Relaxed structures from a DFT study of the reaction SiH2* → SiH* + H* (decomposition of an adsorbed fragment; the group's H moves to a surface Si atom that is two bonds from its site) bridging the two atoms of one dimer (Si and Si) on otherwise clean Si(001)-2×1, with one P atom in the nearest like top site that isn't bonded to the site

They can include metastable forms and reference structures, such as a clean host or a free molecule. Learned potentials proposed many of the starting structures, and made any amorphous part.

A slab (H34PSi112, net moment 1 μB), relaxed in r2SCAN+rVV10 with the first 64 atoms held:
147
Lattice="15.3748 0 0 0 15.3748 0 0 0 25" pbc="T T F"
H 1.922 0.789 6
H 5.766 0.789 6
H 9.609 0.789 6
H 13.453 0.789 6
H 1.922 3.055 6
H 5.766 3.055 6
H 9.609 3.055 6
H 13.453 3.055 6
H 1.922 4.633 6
H 5.766 4.633 6
H 9.609 4.633 6
H 13.453 4.633 6
H 1.922 6.899 6
H 5.766 6.899 6
H 9.609 6.899 6
H 13.453 6.899 6
H 1.922 8.476 6
H 5.766 8.476 6
H 9.609 8.476 6
H 13.453 8.476 6
H 1.922 10.742 6
H 5.766 10.742 6
H 9.609 10.742 6
H 13.453 10.742 6
H 1.922 12.32 6
H 5.766 12.32 6
H 9.609 12.32 6
H 13.453 12.32 6
H 1.922 14.586 6
H 5.766 14.586 6
H 9.609 14.586 6
H 13.453 14.586 6
Si 1.922 1.922 6.968
Si 5.766 1.922 6.968
Si 9.609 1.922 6.968
Si 13.453 1.922 6.968
Si 1.922 5.766 6.968
Si 5.766 5.766 6.968
Si 9.609 5.766 6.968
Si 13.453 5.766 6.968
Si 1.922 9.609 6.968
Si 5.766 9.609 6.968
Si 9.609 9.609 6.968
Si 13.453 9.609 6.968
Si 1.922 13.453 6.968
Si 5.766 13.453 6.968
Si 9.609 13.453 6.968
Si 13.453 13.453 6.968
Si 0 1.922 8.327
Si 3.844 1.922 8.327
Si 7.687 1.922 8.327
Si 11.531 1.922 8.327
Si 0 5.766 8.327
Si 3.844 5.766 8.327
Si 7.687 5.766 8.327
Si 11.531 5.766 8.327
Si 0 9.609 8.327
Si 3.844 9.609 8.327
Si 7.687 9.609 8.327
Si 11.531 9.609 8.327
Si 0 13.453 8.327
Si 3.844 13.453 8.327
Si 7.687 13.453 8.327
Si 11.531 13.453 8.327
Si 3.908 0.001 9.684
Si 7.667 -0.001 9.684
Si 11.588 0 9.687
Si 15.352 0.001 9.69
Si 3.859 3.843 9.681
Si 7.632 3.844 9.679
Si 11.563 3.841 9.67
Si 15.317 3.841 9.679
Si 3.91 7.686 9.686
Si 7.664 7.689 9.684
Si 11.579 7.687 9.689
Si 15.353 7.686 9.69
Si 3.866 11.532 9.687
Si 7.629 11.531 9.685
Si 11.546 11.533 9.683
Si 15.316 11.533 9.678
Si 1.951 0 10.941
Si 1.893 3.842 10.942
Si 9.601 3.843 10.917
Si 1.952 7.686 10.941
Si 1.894 11.531 10.939
Si 9.584 11.528 10.947
Si 9.63 15.366 10.947
Si 9.621 7.692 10.952
Si 5.796 0.003 11.147
Si 5.739 3.844 11.128
Si 13.433 3.835 11.133
Si 13.468 7.683 11.146
Si 5.743 11.531 11.147
Si 13.428 11.539 11.13
Si 13.472 0.006 11.154
Si 5.796 7.687 11.152
Si 9.643 1.927 12.236
Si 9.616 5.753 12.234
Si 1.921 1.921 12.27
Si 1.925 5.764 12.269
Si 1.923 9.61 12.267
Si 9.576 9.613 12.273
Si 9.601 13.448 12.276
Si 1.918 13.453 12.266
Si 5.762 1.936 12.549
Si 13.457 5.747 12.544
Si 13.466 9.622 12.535
Si 13.438 1.932 12.566
Si 5.77 5.746 12.551
Si 5.775 9.614 12.563
Si 5.764 13.457 12.556
Si 13.449 13.451 12.554
Si 7.83 2.043 13.74
Si 7.841 5.666 13.74
Si 3.736 1.816 13.808
Si 11.387 1.858 13.802
Si 0.102 2.032 13.804
Si 0.107 5.652 13.803
Si 11.402 5.742 13.752
Si 3.742 5.87 13.806
Si 3.74 9.503 13.801
Si 11.428 9.607 13.764
Si 0.109 9.719 13.803
Si 7.81 9.685 13.813
Si 0.105 13.343 13.803
Si 7.79 13.368 13.815
Si 3.733 13.562 13.803
Si 11.419 13.564 13.81
Si 0.981 0.001 14.539
Si 2.85 3.845 14.542
Si 0.986 7.685 14.533
Si 2.851 11.53 14.537
Si 8.703 0.021 14.553
Si 10.481 11.575 14.556
Si 10.659 3.821 14.871
Si 8.351 7.656 14.896
Si 10.79 7.677 14.912
P 8.343 3.847 15.068
Si 10.918 0.019 15.229
Si 3.206 -0.001 15.263
Si 0.627 3.842 15.267
Si 3.211 7.688 15.258
Si 0.627 11.531 15.265
Si 8.269 11.531 15.261
Si 9.561 7.63 16.878
H 9.601 6.367 17.656
H 9.555 8.838 17.737

A slab (H34PSi112, net moment 1 μB), relaxed in r2SCAN+rVV10 with the first 64 atoms held:
147
Lattice="15.3748 0 0 0 15.3748 0 0 0 25" pbc="T T F"
H 1.922 0.789 6
H 5.766 0.789 6
H 9.609 0.789 6
H 13.453 0.789 6
H 1.922 3.055 6
H 5.766 3.055 6
H 9.609 3.055 6
H 13.453 3.055 6
H 1.922 4.633 6
H 5.766 4.633 6
H 9.609 4.633 6
H 13.453 4.633 6
H 1.922 6.899 6
H 5.766 6.899 6
H 9.609 6.899 6
H 13.453 6.899 6
H 1.922 8.476 6
H 5.766 8.476 6
H 9.609 8.476 6
H 13.453 8.476 6
H 1.922 10.742 6
H 5.766 10.742 6
H 9.609 10.742 6
H 13.453 10.742 6
H 1.922 12.32 6
H 5.766 12.32 6
H 9.609 12.32 6
H 13.453 12.32 6
H 1.922 14.586 6
H 5.766 14.586 6
H 9.609 14.586 6
H 13.453 14.586 6
Si 1.922 1.922 6.968
Si 5.766 1.922 6.968
Si 9.609 1.922 6.968
Si 13.453 1.922 6.968
Si 1.922 5.766 6.968
Si 5.766 5.766 6.968
Si 9.609 5.766 6.968
Si 13.453 5.766 6.968
Si 1.922 9.609 6.968
Si 5.766 9.609 6.968
Si 9.609 9.609 6.968
Si 13.453 9.609 6.968
Si 1.922 13.453 6.968
Si 5.766 13.453 6.968
Si 9.609 13.453 6.968
Si 13.453 13.453 6.968
Si 0 1.922 8.327
Si 3.844 1.922 8.327
Si 7.687 1.922 8.327
Si 11.531 1.922 8.327
Si 0 5.766 8.327
Si 3.844 5.766 8.327
Si 7.687 5.766 8.327
Si 11.531 5.766 8.327
Si 0 9.609 8.327
Si 3.844 9.609 8.327
Si 7.687 9.609 8.327
Si 11.531 9.609 8.327
Si 0 13.453 8.327
Si 3.844 13.453 8.327
Si 7.687 13.453 8.327
Si 11.531 13.453 8.327
Si 3.869 0.002 9.692
Si 7.628 0 9.686
Si 15.315 -0.001 9.681
Si 3.899 3.842 9.674
Si 7.662 3.842 9.675
Si 11.594 3.843 9.672
Si 15.359 3.843 9.685
Si 3.87 7.685 9.693
Si 7.638 7.687 9.688
Si 11.552 7.689 9.686
Si 15.312 7.687 9.685
Si 3.902 11.533 9.679
Si 7.667 11.534 9.682
Si 11.584 11.531 9.687
Si 15.351 11.532 9.687
Si 11.547 15.372 9.685
Si 1.894 0.002 10.941
Si 1.952 3.844 10.942
Si 9.635 3.846 10.914
Si 1.895 7.687 10.941
Si 1.949 11.532 10.939
Si 9.626 11.533 10.949
Si 9.583 15.369 10.948
Si 9.593 7.694 10.954
Si 5.78 3.835 11.124
Si 13.476 3.845 11.133
Si 13.425 7.691 11.148
Si 5.789 11.54 11.133
Si 13.473 11.529 11.146
Si 13.426 15.37 11.138
Si 5.75 0.01 11.158
Si 5.756 7.678 11.154
Si 9.586 1.933 12.232
Si 9.619 5.752 12.236
Si 1.925 1.922 12.27
Si 1.924 5.766 12.271
Si 1.918 9.611 12.266
Si 9.63 9.617 12.273
Si 1.921 13.454 12.267
Si 9.604 13.452 12.284
Si 13.465 1.923 12.536
Si 5.77 5.734 12.55
Si 13.455 5.755 12.547
Si 5.751 9.62 12.537
Si 5.782 1.941 12.568
Si 13.439 9.614 12.565
Si 5.765 13.454 12.556
Si 13.448 13.454 12.556
Si 11.412 1.946 13.748
Si 7.841 5.648 13.739
Si 0.108 1.812 13.806
Si 7.849 1.944 13.781
Si 3.742 2.032 13.807
Si 3.742 5.649 13.807
Si 11.401 5.744 13.761
Si 0.105 5.871 13.804
Si 0.102 9.5 13.803
Si 7.784 9.587 13.773
Si 3.732 9.72 13.801
Si 11.397 9.704 13.807
Si 3.735 13.345 13.804
Si 11.423 13.341 13.821
Si 0.106 13.558 13.803
Si 7.786 13.591 13.824
Si 2.853 0.002 14.536
Si 0.985 3.842 14.542
Si 2.86 7.683 14.532
Si 0.99 11.528 14.537
Si 10.491 15.345 14.541
Si 8.716 11.58 14.571
Si 10.614 3.836 14.896
Si 8.401 7.623 14.907
Si 10.841 7.704 14.9
P 8.306 3.824 15.058
Si 8.28 0.08 15.219
Si 3.207 3.84 15.267
Si 0.636 7.686 15.259
Si 3.215 11.532 15.266
Si 10.933 11.526 15.265
Si 0.629 15.371 15.264
Si 9.63 7.629 16.877
H 9.648 6.366 17.654
H 9.584 8.837 17.736

A slab (H34PSi112, net moment 1 μB), relaxed in r2SCAN+rVV10 with the first 64 atoms held:
147
Lattice="15.3748 0 0 0 15.3748 0 0 0 25" pbc="T T F"
H 1.922 0.789 6
H 5.766 0.789 6
H 9.609 0.789 6
H 13.453 0.789 6
H 1.922 3.055 6
H 5.766 3.055 6
H 9.609 3.055 6
H 13.453 3.055 6
H 1.922 4.633 6
H 5.766 4.633 6
H 9.609 4.633 6
H 13.453 4.633 6
H 1.922 6.899 6
H 5.766 6.899 6
H 9.609 6.899 6
H 13.453 6.899 6
H 1.922 8.476 6
H 5.766 8.476 6
H 9.609 8.476 6
H 13.453 8.476 6
H 1.922 10.742 6
H 5.766 10.742 6
H 9.609 10.742 6
H 13.453 10.742 6
H 1.922 12.32 6
H 5.766 12.32 6
H 9.609 12.32 6
H 13.453 12.32 6
H 1.922 14.586 6
H 5.766 14.586 6
H 9.609 14.586 6
H 13.453 14.586 6
Si 1.922 1.922 6.968
Si 5.766 1.922 6.968
Si 9.609 1.922 6.968
Si 13.453 1.922 6.968
Si 1.922 5.766 6.968
Si 5.766 5.766 6.968
Si 9.609 5.766 6.968
Si 13.453 5.766 6.968
Si 1.922 9.609 6.968
Si 5.766 9.609 6.968
Si 9.609 9.609 6.968
Si 13.453 9.609 6.968
Si 1.922 13.453 6.968
Si 5.766 13.453 6.968
Si 9.609 13.453 6.968
Si 13.453 13.453 6.968
Si 0 1.922 8.327
Si 3.844 1.922 8.327
Si 7.687 1.922 8.327
Si 11.531 1.922 8.327
Si 0 5.766 8.327
Si 3.844 5.766 8.327
Si 7.687 5.766 8.327
Si 11.531 5.766 8.327
Si 0 9.609 8.327
Si 3.844 9.609 8.327
Si 7.687 9.609 8.327
Si 11.531 9.609 8.327
Si 0 13.453 8.327
Si 3.844 13.453 8.327
Si 7.687 13.453 8.327
Si 11.531 13.453 8.327
Si 3.875 0.003 9.694
Si 7.645 0 9.692
Si 11.554 -0.001 9.685
Si 15.319 0.002 9.681
Si 3.89 3.843 9.669
Si 7.654 3.844 9.669
Si 11.588 3.844 9.674
Si 15.353 3.843 9.686
Si 3.872 7.684 9.691
Si 7.641 7.688 9.687
Si 11.556 7.689 9.68
Si 15.321 7.685 9.678
Si 3.897 11.533 9.675
Si 7.672 11.528 9.691
Si 11.565 11.529 9.7
Si 15.349 11.533 9.686
Si 1.899 0.003 10.94
Si 1.947 3.844 10.942
Si 9.621 3.841 10.909
Si 1.898 7.686 10.94
Si 9.599 7.692 10.947
Si 1.946 11.533 10.938
Si 9.615 11.52 10.993
Si 9.601 15.361 10.961
Si 13.434 0.008 11.138
Si 5.769 3.845 11.111
Si 13.471 3.844 11.136
Si 13.436 7.683 11.13
Si 5.779 11.536 11.125
Si 13.467 11.537 11.141
Si 5.761 0.012 11.158
Si 5.758 7.677 11.151
Si 9.615 1.932 12.229
Si 9.612 5.757 12.221
Si 1.923 1.922 12.27
Si 1.922 5.766 12.27
Si 1.922 9.61 12.262
Si 9.604 9.578 12.315
Si 1.922 13.454 12.265
Si 9.607 13.451 12.31
Si 5.769 5.735 12.545
Si 13.449 5.761 12.543
Si 5.746 9.619 12.531
Si 13.474 9.607 12.533
Si 5.752 13.45 12.546
Si 13.467 13.464 12.548
Si 13.451 1.931 12.551
Si 5.768 1.957 12.553
Si 7.839 2.047 13.744
Si 7.84 5.662 13.737
Si 11.387 5.746 13.747
Si 0.105 1.816 13.804
Si 3.739 2.042 13.808
Si 11.393 1.957 13.76
Si 3.741 5.652 13.805
Si 0.101 5.874 13.801
Si 0.113 9.5 13.799
Si 7.756 9.573 13.788
Si 11.46 9.587 13.789
Si 3.732 9.721 13.797
Si 3.731 13.345 13.801
Si 7.77 13.472 13.803
Si 11.443 13.466 13.8
Si 0.114 13.566 13.804
Si 2.862 0.007 14.535
Si 0.986 3.846 14.538
Si 2.861 7.686 14.532
Si 0.99 11.532 14.535
Si 10.745 0.029 14.892
Si 8.43 0.073 14.876
Si 10.649 3.856 14.948
Si 8.437 11.516 14.907
Si 10.754 11.52 14.875
Si 8.323 7.612 14.957
Si 10.853 7.659 14.961
P 8.315 3.857 15.076
Si 0.638 0.004 15.264
Si 3.206 3.848 15.27
Si 0.635 7.687 15.258
Si 3.213 11.532 15.262
H 11.113 3.863 16.363
Si 9.586 7.664 16.907
H 9.551 9.17 17.069

A slab (H34PSi112, net moment 1 μB), relaxed in r2SCAN+rVV10 with the first 64 atoms held:
147
Lattice="15.3748 0 0 0 15.3748 0 0 0 25" pbc="T T F"
H 1.922 0.789 6
H 5.766 0.789 6
H 9.609 0.789 6
H 13.453 0.789 6
H 1.922 3.055 6
H 5.766 3.055 6
H 9.609 3.055 6
H 13.453 3.055 6
H 1.922 4.633 6
H 5.766 4.633 6
H 9.609 4.633 6
H 13.453 4.633 6
H 1.922 6.899 6
H 5.766 6.899 6
H 9.609 6.899 6
H 13.453 6.899 6
H 1.922 8.476 6
H 5.766 8.476 6
H 9.609 8.476 6
H 13.453 8.476 6
H 1.922 10.742 6
H 5.766 10.742 6
H 9.609 10.742 6
H 13.453 10.742 6
H 1.922 12.32 6
H 5.766 12.32 6
H 9.609 12.32 6
H 13.453 12.32 6
H 1.922 14.586 6
H 5.766 14.586 6
H 9.609 14.586 6
H 13.453 14.586 6
Si 1.922 1.922 6.968
Si 5.766 1.922 6.968
Si 9.609 1.922 6.968
Si 13.453 1.922 6.968
Si 1.922 5.766 6.968
Si 5.766 5.766 6.968
Si 9.609 5.766 6.968
Si 13.453 5.766 6.968
Si 1.922 9.609 6.968
Si 5.766 9.609 6.968
Si 9.609 9.609 6.968
Si 13.453 9.609 6.968
Si 1.922 13.453 6.968
Si 5.766 13.453 6.968
Si 9.609 13.453 6.968
Si 13.453 13.453 6.968
Si 0 1.922 8.327
Si 3.844 1.922 8.327
Si 7.687 1.922 8.327
Si 11.531 1.922 8.327
Si 0 5.766 8.327
Si 3.844 5.766 8.327
Si 7.687 5.766 8.327
Si 11.531 5.766 8.327
Si 0 9.609 8.327
Si 3.844 9.609 8.327
Si 7.687 9.609 8.327
Si 11.531 9.609 8.327
Si 0 13.453 8.327
Si 3.844 13.453 8.327
Si 7.687 13.453 8.327
Si 11.531 13.453 8.327
Si 3.874 0.003 9.693
Si 7.647 -0.001 9.696
Si 15.317 0.001 9.681
Si 3.89 3.842 9.668
Si 7.663 3.847 9.678
Si 11.583 3.846 9.681
Si 15.355 3.842 9.684
Si 3.873 7.685 9.69
Si 7.642 7.688 9.69
Si 11.553 7.688 9.684
Si 15.321 7.686 9.677
Si 3.897 11.531 9.675
Si 7.662 11.53 9.68
Si 11.575 11.531 9.688
Si 15.351 11.532 9.685
Si 11.55 15.373 9.69
Si 1.898 0 10.939
Si 1.947 3.841 10.941
Si 9.624 3.857 10.939
Si 1.899 7.686 10.939
Si 1.947 11.531 10.938
Si 9.599 7.704 10.959
Si 9.616 11.534 10.952
Si 9.6 15.365 10.976
Si 13.432 0.001 11.14
Si 5.769 3.838 11.109
Si 13.473 3.836 11.132
Si 5.756 7.678 11.149
Si 13.437 7.682 11.128
Si 5.779 11.529 11.124
Si 13.469 11.532 11.139
Si 5.759 0.007 11.156
Si 1.923 1.92 12.269
Si 9.614 1.937 12.254
Si 1.924 5.764 12.266
Si 9.61 5.784 12.266
Si 1.922 9.608 12.264
Si 9.601 9.62 12.279
Si 9.602 13.438 12.297
Si 1.921 13.452 12.265
Si 5.759 5.73 12.536
Si 13.465 5.754 12.53
Si 5.759 9.612 12.537
Si 13.464 9.603 12.533
Si 5.755 13.444 12.541
Si 13.462 13.454 12.548
Si 13.457 1.926 12.552
Si 5.766 1.951 12.551
Si 0.108 1.81 13.806
Si 11.409 1.943 13.778
Si 3.739 2.037 13.806
Si 7.827 2.042 13.756
Si 3.739 5.649 13.802
Si 7.806 5.665 13.753
Si 11.431 5.758 13.761
Si 0.107 5.869 13.798
Si 0.108 9.496 13.798
Si 7.788 9.599 13.776
Si 11.431 9.615 13.765
Si 3.738 9.718 13.797
Si 3.735 13.341 13.798
Si 7.777 13.436 13.788
Si 11.433 13.423 13.794
Si 0.11 13.56 13.803
Si 2.862 0.001 14.533
Si 0.988 3.841 14.538
Si 2.861 7.684 14.529
Si 0.988 11.527 14.534
Si 8.439 0.048 14.847
Si 10.744 0 14.869
Si 10.643 3.861 14.899
Si 8.322 7.631 14.948
Si 10.865 7.686 14.939
Si 8.392 11.514 15.019
Si 10.789 11.51 14.974
P 8.319 3.857 15.078
Si 3.209 3.844 15.268
Si 0.635 7.683 15.256
Si 3.212 11.528 15.259
Si 0.639 15.372 15.263
H 7.858 11.51 16.41
Si 9.6 7.617 16.886
H 9.632 6.106 17.019

A slab (H34PSi112, net moment 1 μB), relaxed in r2SCAN+rVV10 with the first 64 atoms held:
147
Lattice="15.3748 0 0 0 15.3748 0 0 0 25" pbc="T T F"
H 1.922 0.789 6
H 5.766 0.789 6
H 9.609 0.789 6
H 13.453 0.789 6
H 1.922 3.055 6
H 5.766 3.055 6
H 9.609 3.055 6
H 13.453 3.055 6
H 1.922 4.633 6
H 5.766 4.633 6
H 9.609 4.633 6
H 13.453 4.633 6
H 1.922 6.899 6
H 5.766 6.899 6
H 9.609 6.899 6
H 13.453 6.899 6
H 1.922 8.476 6
H 5.766 8.476 6
H 9.609 8.476 6
H 13.453 8.476 6
H 1.922 10.742 6
H 5.766 10.742 6
H 9.609 10.742 6
H 13.453 10.742 6
H 1.922 12.32 6
H 5.766 12.32 6
H 9.609 12.32 6
H 13.453 12.32 6
H 1.922 14.586 6
H 5.766 14.586 6
H 9.609 14.586 6
H 13.453 14.586 6
Si 1.922 1.922 6.968
Si 5.766 1.922 6.968
Si 9.609 1.922 6.968
Si 13.453 1.922 6.968
Si 1.922 5.766 6.968
Si 5.766 5.766 6.968
Si 9.609 5.766 6.968
Si 13.453 5.766 6.968
Si 1.922 9.609 6.968
Si 5.766 9.609 6.968
Si 9.609 9.609 6.968
Si 13.453 9.609 6.968
Si 1.922 13.453 6.968
Si 5.766 13.453 6.968
Si 9.609 13.453 6.968
Si 13.453 13.453 6.968
Si 0 1.922 8.327
Si 3.844 1.922 8.327
Si 7.687 1.922 8.327
Si 11.531 1.922 8.327
Si 0 5.766 8.327
Si 3.844 5.766 8.327
Si 7.687 5.766 8.327
Si 11.531 5.766 8.327
Si 0 9.609 8.327
Si 3.844 9.609 8.327
Si 7.687 9.609 8.327
Si 11.531 9.609 8.327
Si 0 13.453 8.327
Si 3.844 13.453 8.327
Si 7.687 13.453 8.327
Si 11.531 13.453 8.327
Si 3.87 0.003 9.693
Si 7.629 0.001 9.686
Si 15.315 0 9.682
Si 3.897 3.842 9.673
Si 7.658 3.843 9.673
Si 11.593 3.845 9.672
Si 15.358 3.843 9.685
Si 3.868 7.684 9.691
Si 7.637 7.687 9.687
Si 11.552 7.69 9.684
Si 15.312 7.687 9.683
Si 3.902 11.534 9.677
Si 7.675 11.53 9.69
Si 11.581 11.528 9.693
Si 15.353 11.533 9.685
Si 11.549 15.373 9.684
Si 1.894 0.002 10.941
Si 1.951 3.843 10.942
Si 9.631 3.846 10.909
Si 1.894 7.686 10.941
Si 1.949 11.533 10.938
Si 9.585 15.367 10.945
Si 9.592 7.694 10.95
Si 9.63 11.517 10.976
Si 13.426 -0.001 11.138
Si 5.777 3.836 11.123
Si 13.475 3.846 11.132
Si 5.753 7.676 11.15
Si 13.427 7.691 11.144
Si 5.787 11.543 11.13
Si 13.475 11.535 11.143
Si 5.751 0.012 11.159
Si 9.586 1.934 12.224
Si 9.614 5.759 12.228
Si 1.924 1.922 12.27
Si 1.922 5.765 12.27
Si 1.919 9.611 12.263
Si 9.628 9.585 12.316
Si 1.922 13.454 12.266
Si 9.603 13.453 12.288
Si 13.457 1.926 12.538
Si 5.769 5.735 12.547
Si 13.446 5.758 12.544
Si 5.742 9.621 12.525
Si 5.783 1.945 12.569
Si 13.45 9.618 12.553
Si 5.765 13.456 12.556
Si 13.45 13.457 12.555
Si 11.399 1.963 13.744
Si 7.838 5.655 13.738
Si 0.105 1.814 13.803
Si 3.742 2.036 13.807
Si 7.853 1.955 13.778
Si 3.74 5.65 13.805
Si 11.388 5.746 13.755
Si 0.1 5.872 13.8
Si 0.106 9.504 13.797
Si 7.749 9.565 13.79
Si 3.729 9.723 13.798
Si 11.434 9.682 13.824
Si 3.735 13.348 13.803
Si 11.425 13.347 13.822
Si 0.107 13.561 13.803
Si 7.785 13.584 13.824
Si 2.856 0.006 14.537
Si 0.985 3.845 14.538
Si 2.86 7.685 14.53
Si 0.992 11.532 14.536
Si 10.487 15.353 14.536
Si 8.695 11.56 14.57
Si 10.622 3.848 14.948
Si 10.88 7.691 14.942
Si 8.352 7.609 14.957
P 8.299 3.832 15.06
Si 8.278 0.082 15.213
Si 10.915 11.52 15.238
Si 0.631 0.001 15.261
Si 3.206 3.844 15.268
Si 0.635 7.688 15.251
Si 3.216 11.534 15.265
H 11.104 3.827 16.356
Si 9.626 7.665 16.898
H 9.583 9.166 17.089

A slab (H34PSi112, net moment 1 μB), relaxed in r2SCAN+rVV10 with the first 64 atoms held:
147
Lattice="15.3748 0 0 0 15.3748 0 0 0 25" pbc="T T F"
H 1.922 0.789 6
H 5.766 0.789 6
H 9.609 0.789 6
H 13.453 0.789 6
H 1.922 3.055 6
H 5.766 3.055 6
H 9.609 3.055 6
H 13.453 3.055 6
H 1.922 4.633 6
H 5.766 4.633 6
H 9.609 4.633 6
H 13.453 4.633 6
H 1.922 6.899 6
H 5.766 6.899 6
H 9.609 6.899 6
H 13.453 6.899 6
H 1.922 8.476 6
H 5.766 8.476 6
H 9.609 8.476 6
H 13.453 8.476 6
H 1.922 10.742 6
H 5.766 10.742 6
H 9.609 10.742 6
H 13.453 10.742 6
H 1.922 12.32 6
H 5.766 12.32 6
H 9.609 12.32 6
H 13.453 12.32 6
H 1.922 14.586 6
H 5.766 14.586 6
H 9.609 14.586 6
H 13.453 14.586 6
Si 1.922 1.922 6.968
Si 5.766 1.922 6.968
Si 9.609 1.922 6.968
Si 13.453 1.922 6.968
Si 1.922 5.766 6.968
Si 5.766 5.766 6.968
Si 9.609 5.766 6.968
Si 13.453 5.766 6.968
Si 1.922 9.609 6.968
Si 5.766 9.609 6.968
Si 9.609 9.609 6.968
Si 13.453 9.609 6.968
Si 1.922 13.453 6.968
Si 5.766 13.453 6.968
Si 9.609 13.453 6.968
Si 13.453 13.453 6.968
Si 0 1.922 8.327
Si 3.844 1.922 8.327
Si 7.687 1.922 8.327
Si 11.531 1.922 8.327
Si 0 5.766 8.327
Si 3.844 5.766 8.327
Si 7.687 5.766 8.327
Si 11.531 5.766 8.327
Si 0 9.609 8.327
Si 3.844 9.609 8.327
Si 7.687 9.609 8.327
Si 11.531 9.609 8.327
Si 0 13.453 8.327
Si 3.844 13.453 8.327
Si 7.687 13.453 8.327
Si 11.531 13.453 8.327
Si 3.872 0.002 9.691
Si 7.634 -0.001 9.69
Si 15.317 0.001 9.679
Si 3.896 3.841 9.671
Si 7.665 3.846 9.68
Si 11.587 3.848 9.679
Si 15.358 3.842 9.684
Si 3.872 7.684 9.689
Si 7.643 7.688 9.692
Si 11.551 7.689 9.686
Si 15.319 7.686 9.678
Si 3.902 11.532 9.678
Si 7.665 11.531 9.683
Si 11.58 11.53 9.686
Si 15.354 11.532 9.686
Si 11.546 15.373 9.687
Si 1.897 0 10.938
Si 1.951 3.841 10.941
Si 9.631 3.864 10.938
Si 1.898 7.685 10.938
Si 1.95 11.531 10.939
Si 9.599 7.706 10.966
Si 9.624 11.531 10.95
Si 9.589 15.368 10.963
Si 13.429 0.001 11.132
Si 5.774 3.83 11.117
Si 13.475 3.838 11.131
Si 5.755 7.677 11.149
Si 13.434 7.682 11.132
Si 5.783 11.536 11.133
Si 13.471 11.53 11.137
Si 5.751 0.006 11.157
Si 9.583 1.941 12.241
Si 1.923 1.919 12.269
Si 1.923 5.765 12.266
Si 9.61 5.786 12.275
Si 1.922 9.607 12.264
Si 9.6 9.624 12.289
Si 9.57 13.441 12.284
Si 1.92 13.454 12.266
Si 13.459 1.921 12.542
Si 5.758 5.729 12.535
Si 13.462 5.752 12.535
Si 5.758 9.612 12.535
Si 13.462 9.604 12.537
Si 13.461 13.457 12.54
Si 5.778 1.94 12.562
Si 5.768 13.452 12.554
Si 0.106 1.809 13.805
Si 3.741 2.031 13.805
Si 7.839 1.953 13.782
Si 11.406 1.961 13.761
Si 3.738 5.648 13.802
Si 7.801 5.655 13.756
Si 11.43 5.752 13.774
Si 0.107 5.87 13.798
Si 0.108 9.495 13.798
Si 7.781 9.605 13.781
Si 11.432 9.619 13.777
Si 3.737 9.716 13.796
Si 3.737 13.345 13.797
Si 11.428 13.405 13.783
Si 7.79 13.513 13.813
Si 0.107 13.561 13.803
Si 2.858 0 14.537
Si 0.986 3.84 14.536
Si 2.86 7.683 14.53
Si 0.987 11.528 14.532
Si 10.449 15.372 14.543
Si 10.607 3.855 14.901
Si 8.316 7.63 14.946
Si 10.864 7.686 14.946
Si 8.35 11.544 15.007
Si 10.748 11.512 14.975
P 8.294 3.829 15.063
Si 8.241 0.052 15.172
Si 3.206 3.84 15.263
Si 0.634 7.682 15.257
Si 3.21 11.531 15.253
Si 0.631 15.372 15.266
H 7.839 11.521 16.407
Si 9.589 7.62 16.887
H 9.623 6.109 17.015
